Relaxed structures from a DFT study of trisilylamine adsorbed on bare NiSi(010), in the setting Pnma, whose b is the shortest axis

They can include metastable forms and reference structures, such as a clean host or a free molecule. Learned potentials proposed many of the starting structures, and made any amorphous part.

A slab (9 H, 1 N, 40 Ni and 43 Si atoms), relaxed in r2SCAN+rVV10 with the first 32 atoms held:
93
Lattice="10.1792 0 0 0 11.0949 0 0 0 28" pbc="T T F"
Si 4.181 0.468 5
Si 9.271 0.468 5
Si 1.636 2.305 5
Si 6.726 2.305 5
Ni 5.048 3.819 5
Ni 10.138 3.819 5
Ni 2.503 4.502 5
Ni 7.593 4.502 5
Si 4.181 6.016 5
Si 9.271 6.016 5
Si 1.636 7.853 5
Si 6.726 7.853 5
Ni 5.048 9.367 5
Ni 10.138 9.367 5
Ni 2.503 10.049 5
Ni 7.593 10.049 5
Ni 2.586 1.046 6.674
Ni 7.676 1.046 6.674
Ni 0.041 1.728 6.674
Ni 5.131 1.728 6.674
Si 3.453 3.242 6.674
Si 8.543 3.242 6.674
Si 0.908 5.079 6.674
Si 5.998 5.079 6.674
Ni 2.586 6.593 6.674
Ni 7.676 6.593 6.674
Ni 0.041 7.276 6.674
Ni 5.131 7.276 6.674
Si 3.453 8.79 6.674
Si 8.543 8.79 6.674
Si 0.908 10.627 6.674
Si 5.998 10.627 6.674
Si 4.184 5.903 8.23
Si 9.291 5.863 8.209
Si 1.627 7.997 8.224
Si 6.705 8.01 8.21
Ni 2.475 4.425 8.336
Si 4.157 0.548 8.389
Si 9.286 0.537 8.404
Si 1.636 2.209 8.417
Si 6.71 2.235 8.365
Ni 10.125 3.721 8.362
Ni 5.033 3.758 8.376
Ni 7.575 4.401 8.392
Ni 10.104 9.448 8.381
Ni 5.005 9.457 8.385
Ni 2.481 10.128 8.382
Ni 7.579 10.126 8.358
Ni 7.691 6.62 9.622
Ni 2.567 6.607 9.678
Ni 0.024 7.25 9.717
Ni 5.127 7.286 9.736
Si 0.88 5.124 9.926
Si 5.973 5.173 9.928
Si 3.416 8.729 9.978
Si 8.502 8.763 9.998
Ni 7.673 1.066 10.086
Ni 5.111 1.727 10.143
Si 3.444 3.32 10.132
Ni 0.032 1.655 10.234
Si 8.61 3.275 10.179
Si 0.991 10.53 10.195
Si 6.061 10.517 10.185
Ni 2.555 1.111 10.268
Si 4.216 0.162 11.539
Si 6.675 2.721 11.532
Ni 2.442 4.885 11.546
Ni 7.572 4.897 11.492
Ni 10.137 9.029 11.543
Ni 4.955 4.126 11.589
Ni 10.087 4.119 11.628
Si 4.219 6.308 11.594
Si 9.398 6.317 11.648
Si 6.898 7.442 11.556
Si 1.671 7.454 11.601
Si 1.613 2.694 11.713
Si 9.327 0.117 11.763
Ni 4.934 8.607 11.834
Ni 2.559 9.693 11.845
Ni 7.526 9.803 11.815
H 6.9 1.783 12.922
N 4.891 0.25 13.341
Si 6.775 0.165 13.301
H 2.359 10.183 13.35
H 5.198 8.634 13.397
H 7.249 9.635 13.363
H 4.537 2.891 13.646
Si 3.978 9.724 13.587
Si 4.262 1.604 14.347
H 2.81 1.376 14.516
H 7.145 0.431 14.717
H 3.851 9.544 15.055
H 4.961 1.549 15.651

A slab (9 H, 1 N, 40 Ni and 43 Si atoms), relaxed in r2SCAN+rVV10 with the first 32 atoms held:
93
Lattice="10.1792 0 0 0 11.0949 0 0 0 28" pbc="T T F"
Si 4.181 0.468 5
Si 9.271 0.468 5
Si 1.636 2.305 5
Si 6.726 2.305 5
Ni 5.048 3.819 5
Ni 10.138 3.819 5
Ni 2.503 4.502 5
Ni 7.593 4.502 5
Si 4.181 6.016 5
Si 9.271 6.016 5
Si 1.636 7.853 5
Si 6.726 7.853 5
Ni 5.048 9.367 5
Ni 10.138 9.367 5
Ni 2.503 10.049 5
Ni 7.593 10.049 5
Ni 2.586 1.046 6.674
Ni 7.676 1.046 6.674
Ni 0.041 1.728 6.674
Ni 5.131 1.728 6.674
Si 3.453 3.242 6.674
Si 8.543 3.242 6.674
Si 0.908 5.079 6.674
Si 5.998 5.079 6.674
Ni 2.586 6.593 6.674
Ni 7.676 6.593 6.674
Ni 0.041 7.276 6.674
Ni 5.131 7.276 6.674
Si 3.453 8.79 6.674
Si 8.543 8.79 6.674
Si 0.908 10.627 6.674
Si 5.998 10.627 6.674
Si 4.195 5.863 8.202
Si 9.285 5.902 8.236
Si 1.608 8.003 8.214
Si 6.715 7.998 8.223
Ni 2.478 4.411 8.349
Ni 7.574 4.428 8.336
Si 4.163 0.548 8.412
Si 9.252 0.556 8.393
Si 1.626 2.219 8.402
Si 6.731 2.219 8.413
Ni 5.037 3.726 8.355
Ni 10.125 3.753 8.369
Ni 5.007 9.452 8.389
Ni 10.099 9.461 8.396
Ni 2.475 10.126 8.368
Ni 7.583 10.128 8.363
Ni 2.59 6.605 9.621
Ni 7.663 6.604 9.67
Ni 5.104 7.247 9.705
Ni 0.044 7.274 9.76
Si 0.894 5.142 9.938
Si 5.976 5.122 9.917
Si 3.374 8.736 9.99
Si 8.515 8.716 9.967
Si 3.507 3.317 10.144
Si 8.543 3.333 10.145
Ni 2.554 1.076 10.207
Ni 0.009 1.723 10.161
Ni 5.118 1.681 10.209
Si 0.947 10.508 10.222
Si 6.111 10.544 10.153
Ni 7.648 1.12 10.265
Ni 2.487 4.928 11.533
Ni 5.039 9.048 11.478
Si 4.183 0.076 11.574
Si 9.26 0.145 11.574
Si 1.614 2.748 11.575
Ni 5 4.096 11.609
Ni 10.06 4.116 11.606
Ni 7.528 4.904 11.556
Si 4.343 6.285 11.641
Si 9.331 6.296 11.616
Si 1.793 7.418 11.569
Si 6.725 7.416 11.588
Si 6.714 2.694 11.709
Ni 7.595 9.651 11.797
Ni 10.031 8.636 11.858
Ni 2.406 9.756 11.857
H 2.733 9.627 13.341
H 7.298 10.143 13.28
N 9.798 0.168 13.387
H 0.028 8.651 13.435
Si 8.892 9.655 13.59
Si 1.445 10.804 13.637
H 9.511 2.804 13.764
H 2.047 1.046 13.917
Si 9.239 1.509 14.436
H 7.79 1.305 14.665
H 8.698 9.407 15.038
H 1.252 10.159 14.97
H 9.984 1.4 15.712

A slab (9 H, 1 N, 40 Ni and 43 Si atoms), relaxed in r2SCAN+rVV10 with the first 32 atoms held:
93
Lattice="10.1792 0 0 0 11.0949 0 0 0 28" pbc="T T F"
Si 4.181 0.468 5
Si 9.271 0.468 5
Si 1.636 2.305 5
Si 6.726 2.305 5
Ni 5.048 3.819 5
Ni 10.138 3.819 5
Ni 2.503 4.502 5
Ni 7.593 4.502 5
Si 4.181 6.016 5
Si 9.271 6.016 5
Si 1.636 7.853 5
Si 6.726 7.853 5
Ni 5.048 9.367 5
Ni 10.138 9.367 5
Ni 2.503 10.049 5
Ni 7.593 10.049 5
Ni 2.586 1.046 6.674
Ni 7.676 1.046 6.674
Ni 0.041 1.728 6.674
Ni 5.131 1.728 6.674
Si 3.453 3.242 6.674
Si 8.543 3.242 6.674
Si 0.908 5.079 6.674
Si 5.998 5.079 6.674
Ni 2.586 6.593 6.674
Ni 7.676 6.593 6.674
Ni 0.041 7.276 6.674
Ni 5.131 7.276 6.674
Si 3.453 8.79 6.674
Si 8.543 8.79 6.674
Si 0.908 10.627 6.674
Si 5.998 10.627 6.674
Ni 5.045 3.772 8.335
Ni 10.13 3.77 8.343
Si 4.161 5.949 8.278
Si 9.271 5.926 8.27
Si 1.641 7.939 8.287
Si 6.712 7.933 8.258
Ni 5.017 9.406 8.347
Ni 2.489 10.101 8.34
Ni 7.593 10.1 8.339
Si 4.185 0.505 8.373
Si 9.278 0.506 8.368
Si 1.641 2.261 8.358
Si 6.73 2.261 8.367
Ni 2.474 4.447 8.388
Ni 7.573 4.451 8.37
Ni 10.129 9.421 8.395
Ni 7.661 6.61 9.815
Ni 0.019 7.264 9.842
Ni 5.112 7.274 9.848
Si 5.948 5.141 9.94
Ni 2.566 6.613 9.864
Si 0.846 5.099 10.016
Si 8.505 8.748 9.96
Si 3.402 8.784 10.008
Si 6.06 10.6 10.036
Ni 2.615 1.044 10.098
Ni 7.687 1.071 10.106
Ni 0.076 1.715 10.072
Ni 5.162 1.691 10.129
Si 3.524 3.232 10.053
Si 8.555 3.22 10.079
Si 0.954 10.633 10.146
Ni 2.509 4.638 11.442
Ni 7.521 4.646 11.434
Ni 5.054 9.214 11.476
Ni 10.08 9.246 11.496
Si 4.292 0.241 11.63
Si 1.699 2.539 11.601
Ni 5.003 3.978 11.558
Si 4.232 6.136 11.634
Si 9.238 6.108 11.576
Si 6.787 7.726 11.624
Si 1.618 7.771 11.564
Ni 7.545 9.894 11.57
Si 9.218 0.316 11.706
Si 6.712 2.485 11.729
Ni 10.048 3.891 11.692
Ni 2.507 9.954 11.812
H 6.994 1.912 13.091
H 9.655 3.512 13.211
H 2.707 9.475 13.236
N 1.583 1.8 13.328
Si 9.922 1.926 13.294
Si 2.113 0.027 13.672
H 3.838 2.891 14.244
H 1.794 4.231 14.412
Si 2.387 2.881 14.532
H 0.962 10.716 14.53
H 3.245 0.31 14.602
H 9.527 1.81 14.73
H 2.106 2.309 15.869

A slab (9 H, 1 N, 40 Ni and 43 Si atoms), relaxed in rev-vdW-DF2 with the first 32 atoms held:
93
Lattice="10.2708 0 0 0 11.1947 0 0 0 28.252" pbc="T T F"
Si 4.219 0.472 5.045
Si 9.354 0.472 5.045
Si 1.651 2.326 5.045
Si 6.787 2.326 5.045
Ni 5.093 3.853 5.045
Ni 10.229 3.853 5.045
Ni 2.526 4.543 5.045
Ni 7.661 4.543 5.045
Si 4.219 6.07 5.045
Si 9.354 6.07 5.045
Si 1.651 7.924 5.045
Si 6.787 7.924 5.045
Ni 5.093 9.451 5.045
Ni 10.229 9.451 5.045
Ni 2.526 10.139 5.045
Ni 7.661 10.139 5.045
Ni 2.609 1.055 6.734
Ni 7.745 1.055 6.734
Ni 0.041 1.744 6.734
Ni 5.177 1.744 6.734
Si 3.484 3.271 6.734
Si 8.62 3.271 6.734
Si 0.916 5.125 6.734
Si 6.052 5.125 6.734
Ni 2.609 6.652 6.734
Ni 7.745 6.652 6.734
Ni 0.041 7.341 6.734
Ni 5.177 7.341 6.734
Si 3.484 8.869 6.734
Si 8.62 8.869 6.734
Si 0.916 10.723 6.734
Si 6.052 10.723 6.734
Si 4.223 5.933 8.285
Si 9.356 5.972 8.319
Si 1.61 8.059 8.297
Si 6.762 8.051 8.309
Ni 5.08 3.769 8.419
Ni 10.214 3.796 8.435
Ni 2.501 4.452 8.42
Ni 7.642 4.47 8.406
Ni 2.494 10.206 8.435
Ni 7.648 10.208 8.431
Si 4.184 0.547 8.477
Si 9.319 0.559 8.459
Si 1.628 2.239 8.473
Si 6.778 2.243 8.478
Ni 5.05 9.531 8.454
Ni 10.189 9.546 8.471
Ni 2.612 6.667 9.729
Ni 7.726 6.663 9.783
Ni 5.145 7.306 9.829
Ni 0.042 7.333 9.87
Si 0.909 5.185 10.016
Si 6.038 5.156 9.999
Si 3.421 8.826 10.075
Si 8.602 8.799 10.052
Ni 0.007 1.751 10.227
Si 3.536 3.339 10.216
Si 8.622 3.362 10.222
Si 6.158 10.647 10.222
Ni 2.577 1.077 10.286
Ni 7.714 1.128 10.335
Ni 5.166 1.7 10.265
Si 0.956 10.598 10.309
Si 9.347 0.161 11.645
Ni 2.506 4.93 11.628
Ni 5.086 9.182 11.583
Si 4.232 0.133 11.708
Si 1.623 2.739 11.677
Ni 5.049 4.101 11.694
Ni 10.158 4.141 11.694
Ni 7.595 4.907 11.656
Si 9.401 6.329 11.738
Si 1.827 7.524 11.685
Si 6.773 7.524 11.702
Si 6.769 2.683 11.811
Si 4.375 6.292 11.767
Ni 7.668 9.762 11.881
Ni 2.437 9.869 11.943
Ni 10.109 8.672 11.99
H 2.786 9.765 13.438
H 7.379 10.278 13.375
N 9.882 0.169 13.478
H 0.037 8.733 13.567
Si 8.97 9.749 13.695
Si 1.452 10.919 13.73
H 9.64 2.821 13.863
H 2.04 1.081 14.002
Si 9.316 1.524 14.528
H 7.846 1.35 14.707
H 1.263 10.273 15.074
H 8.767 9.508 15.153
H 10.023 1.385 15.832

A slab (9 H, 1 N, 40 Ni and 43 Si atoms), relaxed in vdW-DF2 with the first 32 atoms held:
93
Lattice="10.5823 0 0 0 11.5342 0 0 0 29.1088" pbc="T T F"
Si 4.347 0.486 5.198
Si 9.638 0.486 5.198
Si 1.701 2.396 5.198
Si 6.992 2.396 5.198
Ni 5.248 3.97 5.198
Ni 10.54 3.97 5.198
Ni 2.602 4.68 5.198
Ni 7.894 4.68 5.198
Si 4.347 6.254 5.198
Si 9.638 6.254 5.198
Si 1.701 8.164 5.198
Si 6.992 8.164 5.198
Ni 5.248 9.738 5.198
Ni 10.54 9.738 5.198
Ni 2.602 10.447 5.198
Ni 7.894 10.447 5.198
Ni 2.688 1.087 6.938
Ni 7.98 1.087 6.938
Ni 0.043 1.796 6.938
Ni 5.334 1.796 6.938
Si 3.59 3.37 6.938
Si 8.881 3.37 6.938
Si 0.944 5.28 6.938
Si 6.236 5.28 6.938
Ni 2.688 6.854 6.938
Ni 7.98 6.854 6.938
Ni 0.043 7.564 6.938
Ni 5.334 7.564 6.938
Si 3.59 9.138 6.938
Si 8.881 9.138 6.938
Si 0.944 11.048 6.938
Si 6.236 11.048 6.938
Si 4.285 0.449 8.616
Si 9.603 0.497 8.635
Ni 2.603 4.623 8.649
Si 4.325 6.199 8.602
Si 9.586 6.235 8.646
Si 1.632 8.213 8.635
Ni 2.575 10.424 8.632
Ni 7.899 10.444 8.639
Si 1.653 2.378 8.664
Si 6.989 2.386 8.666
Ni 5.27 3.986 8.654
Ni 10.546 3.994 8.679
Ni 7.908 4.629 8.687
Si 6.983 8.196 8.673
Ni 5.235 9.762 8.671
Ni 10.539 9.807 8.755
Ni 5.313 1.739 10.3
Ni 2.671 6.89 10.254
Ni 5.274 7.52 10.32
Ni 2.664 1.089 10.408
Ni 0.029 1.749 10.416
Si 3.623 3.319 10.371
Si 8.891 3.275 10.402
Si 0.96 5.347 10.366
Si 6.247 5.35 10.37
Ni 7.961 6.91 10.433
Ni 0.023 7.523 10.373
Si 3.539 9.114 10.393
Si 8.909 9.124 10.351
Si 6.253 11.074 10.371
Ni 7.961 1.098 10.492
Si 1.046 10.941 10.59
Si 9.704 0.101 11.858
Ni 5.22 4.021 11.886
Ni 10.528 3.988 11.87
Ni 7.828 4.606 11.888
Ni 2.601 4.698 11.869
Ni 5.177 9.772 11.861
Si 1.718 2.565 11.978
Si 1.685 8.146 12.012
Ni 7.798 10.339 12.01
Si 4.391 0.42 12.061
Si 6.888 2.476 12.102
Si 9.623 6.03 12.134
Si 4.34 6.179 12.09
Si 6.717 8.123 12.174
Ni 2.606 10.303 12.267
Ni 9.017 8.145 12.556
H 7.542 10.837 13.594
H 3.061 10.265 13.749
N 10.14 11.426 13.787
H 9.78 8.591 13.911
Si 8.907 10.021 14.003
Si 1.419 10.925 14.13
H 10.41 2.482 14.515
H 1.861 0.638 14.809
H 8.238 1.451 14.849
Si 9.7 1.261 14.929
H 1.148 9.919 15.19
H 8.634 9.934 15.456
H 10.087 0.842 16.291

A slab (9 H, 1 N, 40 Ni and 43 Si atoms), relaxed in rev-vdW-DF2 with the first 32 atoms held:
93
Lattice="10.2708 0 0 0 11.1947 0 0 0 28.252" pbc="T T F"
Si 4.219 0.472 5.045
Si 9.354 0.472 5.045
Si 1.651 2.326 5.045
Si 6.787 2.326 5.045
Ni 5.093 3.853 5.045
Ni 10.229 3.853 5.045
Ni 2.526 4.543 5.045
Ni 7.661 4.543 5.045
Si 4.219 6.07 5.045
Si 9.354 6.07 5.045
Si 1.651 7.924 5.045
Si 6.787 7.924 5.045
Ni 5.093 9.451 5.045
Ni 10.229 9.451 5.045
Ni 2.526 10.139 5.045
Ni 7.661 10.139 5.045
Ni 2.609 1.055 6.734
Ni 7.745 1.055 6.734
Ni 0.041 1.744 6.734
Ni 5.177 1.744 6.734
Si 3.484 3.271 6.734
Si 8.62 3.271 6.734
Si 0.916 5.125 6.734
Si 6.052 5.125 6.734
Ni 2.609 6.652 6.734
Ni 7.745 6.652 6.734
Ni 0.041 7.341 6.734
Ni 5.177 7.341 6.734
Si 3.484 8.869 6.734
Si 8.62 8.869 6.734
Si 0.916 10.723 6.734
Si 6.052 10.723 6.734
Si 6.757 7.984 8.345
Si 4.209 0.5 8.435
Si 9.348 0.502 8.432
Si 1.645 2.285 8.425
Si 6.782 2.291 8.428
Ni 5.088 3.819 8.399
Ni 10.22 3.815 8.408
Ni 7.64 4.498 8.442
Si 4.182 6.023 8.365
Si 9.339 5.999 8.356
Si 1.641 7.991 8.373
Ni 5.06 9.484 8.415
Ni 2.508 10.18 8.406
Ni 7.656 10.18 8.408
Ni 2.494 4.491 8.459
Ni 10.218 9.5 8.465
Ni 7.72 6.673 9.939
Si 6.004 5.183 10.028
Ni 2.581 6.675 9.989
Ni 0.01 7.329 9.957
Ni 5.148 7.339 9.969
Ni 0.079 1.725 10.136
Si 8.645 3.243 10.146
Si 3.561 3.254 10.119
Si 0.859 5.142 10.103
Si 8.586 8.835 10.051
Si 3.439 8.87 10.096
Si 6.109 10.704 10.106
Ni 2.644 1.051 10.172
Ni 7.753 1.085 10.172
Ni 5.213 1.708 10.175
Si 0.973 10.732 10.213
Ni 2.523 4.635 11.535
Ni 7.583 4.64 11.526
Ni 5.047 3.987 11.645
Ni 5.089 9.35 11.576
Ni 10.167 9.374 11.592
Si 4.332 0.303 11.749
Si 1.702 2.525 11.693
Si 4.242 6.145 11.743
Si 9.302 6.12 11.684
Si 6.813 7.847 11.728
Si 1.613 7.885 11.678
Ni 7.608 10.012 11.659
Si 9.288 0.345 11.787
Si 6.758 2.474 11.82
Ni 10.139 3.908 11.776
Ni 2.537 10.075 11.892
H 7.02 1.878 13.188
H 9.743 3.517 13.32
H 2.782 9.58 13.319
N 1.556 1.801 13.446
Si 9.976 1.926 13.42
Si 2.103 0.02 13.779
H 3.825 2.89 14.372
H 1.777 4.255 14.512
H 0.94 10.77 14.617
H 3.228 0.307 14.731
Si 2.365 2.895 14.653
H 9.569 1.789 14.861
H 2.065 2.332 15.999

A slab (9 H, 1 N, 40 Ni and 43 Si atoms), relaxed in vdW-DF2 with the first 32 atoms held:
93
Lattice="10.5823 0 0 0 11.5342 0 0 0 29.1088" pbc="T T F"
Si 4.347 0.486 5.198
Si 9.638 0.486 5.198
Si 1.701 2.396 5.198
Si 6.992 2.396 5.198
Ni 5.248 3.97 5.198
Ni 10.54 3.97 5.198
Ni 2.602 4.68 5.198
Ni 7.894 4.68 5.198
Si 4.347 6.254 5.198
Si 9.638 6.254 5.198
Si 1.701 8.164 5.198
Si 6.992 8.164 5.198
Ni 5.248 9.738 5.198
Ni 10.54 9.738 5.198
Ni 2.602 10.447 5.198
Ni 7.894 10.447 5.198
Ni 2.688 1.087 6.938
Ni 7.98 1.087 6.938
Ni 0.043 1.796 6.938
Ni 5.334 1.796 6.938
Si 3.59 3.37 6.938
Si 8.881 3.37 6.938
Si 0.944 5.28 6.938
Si 6.236 5.28 6.938
Ni 2.688 6.854 6.938
Ni 7.98 6.854 6.938
Ni 0.043 7.564 6.938
Ni 5.334 7.564 6.938
Si 3.59 9.138 6.938
Si 8.881 9.138 6.938
Si 0.944 11.048 6.938
Si 6.236 11.048 6.938
Si 6.983 2.398 8.648
Ni 5.258 3.977 8.641
Si 4.301 6.221 8.63
Si 9.603 6.198 8.608
Si 1.681 8.228 8.63
Si 6.936 8.212 8.604
Ni 7.908 10.448 8.644
Si 4.311 0.484 8.661
Si 9.623 0.486 8.659
Si 1.671 2.376 8.665
Ni 10.55 3.974 8.664
Ni 2.599 4.613 8.698
Ni 7.89 4.626 8.692
Ni 5.231 9.787 8.661
Ni 10.552 9.8 8.716
Ni 2.602 10.444 8.652
Si 6.187 5.375 10.323
Ni 2.65 6.911 10.333
Ni 7.926 6.901 10.276
Ni 5.269 7.54 10.334
Ni 10.575 7.54 10.273
Si 8.852 9.072 10.334
Ni 7.977 1.143 10.447
Ni 0.053 1.73 10.43
Ni 5.358 1.746 10.41
Si 3.649 3.296 10.386
Si 8.912 3.282 10.408
Si 0.929 5.372 10.351
Si 3.549 9.127 10.419
Si 6.31 11.083 10.354
Ni 2.698 1.109 10.47
Si 1.031 11.084 10.498
Ni 2.571 4.667 11.814
Ni 7.829 4.705 11.766
Ni 5.266 9.73 11.833
Ni 10.477 9.712 11.842
Ni 5.199 4.069 11.882
Ni 10.487 4.079 11.884
Ni 7.85 10.343 11.91
Si 4.475 0.354 12.036
Si 9.55 6.213 12.018
Si 1.626 8.234 12.003
Si 6.977 8.202 12.05
Si 9.56 0.33 12.111
Si 1.645 2.545 12.07
Si 6.929 2.554 12.126
Si 4.292 6.194 12.084
Ni 2.651 10.44 12.236
H 7.158 1.933 13.473
H 2.957 9.961 13.676
N 1.468 1.761 13.9
H 9.718 3.011 13.949
Si 10.185 1.594 14.022
Si 2.245 0.006 14.198
H 3.601 3.078 14.89
H 1.445 4.203 15.04
H 3.393 0.399 15.055
Si 2.159 2.917 15.148
H 1.208 10.975 15.1
H 9.909 1.086 15.391
H 1.921 2.31 16.474

A slab (40 Ni and 40 Si atoms), relaxed in vdW-DF2 with the first 32 atoms held:
80
Lattice="10.5823 0 0 0 11.5342 0 0 0 29.1088" pbc="T T F"
Si 4.347 0.486 5.198
Si 9.638 0.486 5.198
Si 1.701 2.396 5.198
Si 6.992 2.396 5.198
Ni 5.248 3.97 5.198
Ni 10.54 3.97 5.198
Ni 2.602 4.68 5.198
Ni 7.894 4.68 5.198
Si 4.347 6.254 5.198
Si 9.638 6.254 5.198
Si 1.701 8.164 5.198
Si 6.992 8.164 5.198
Ni 5.248 9.738 5.198
Ni 10.54 9.738 5.198
Ni 2.602 10.447 5.198
Ni 7.894 10.447 5.198
Ni 2.688 1.087 6.938
Ni 7.98 1.087 6.938
Ni 0.043 1.796 6.938
Ni 5.334 1.796 6.938
Si 3.59 3.37 6.938
Si 8.881 3.37 6.938
Si 0.944 5.28 6.938
Si 6.236 5.28 6.938
Ni 2.688 6.854 6.938
Ni 7.98 6.854 6.938
Ni 0.043 7.564 6.938
Ni 5.334 7.564 6.938
Si 3.59 9.138 6.938
Si 8.881 9.138 6.938
Si 0.944 11.048 6.938
Si 6.236 11.048 6.938
Si 9.627 0.458 8.631
Si 1.644 2.428 8.622
Si 6.914 2.415 8.633
Si 9.578 6.218 8.625
Ni 10.561 9.745 8.636
Ni 7.882 10.438 8.63
Si 4.336 0.454 8.668
Ni 5.253 4.026 8.693
Ni 10.543 4.018 8.678
Ni 2.62 4.626 8.655
Ni 7.876 4.651 8.66
Si 4.307 6.265 8.67
Si 1.696 8.171 8.67
Si 6.937 8.202 8.668
Ni 5.231 9.779 8.722
Ni 2.607 10.405 8.673
Ni 7.947 1.086 10.246
Ni 0.035 7.467 10.24
Ni 2.635 1.111 10.279
Si 8.887 3.289 10.333
Ni 2.713 6.856 10.33
Si 8.984 9.119 10.259
Si 0.889 11.076 10.331
Ni 0.019 1.72 10.392
Si 3.64 3.278 10.373
Si 0.966 5.336 10.437
Si 6.255 5.407 10.403
Ni 7.952 6.952 10.364
Ni 5.318 1.682 10.471
Ni 5.281 7.582 10.468
Si 3.415 9.066 10.522
Si 6.324 11.017 10.497
Ni 7.899 4.673 11.829
Ni 10.505 3.867 11.901
Ni 5.294 3.979 11.869
Ni 2.595 4.602 11.874
Ni 5.071 9.791 11.936
Ni 8.285 10.524 11.925
Si 1.771 2.451 12.039
Si 4.292 6.084 12.018
Ni 2.331 10.497 11.981
Si 4.178 0.374 12.09
Si 7.072 2.507 12.136
Si 9.737 6.062 12.124
Si 6.912 8.47 12.122
Si 9.149 1.157 12.344
Ni 9.17 8.204 12.407
Si 0.059 9.935 12.539
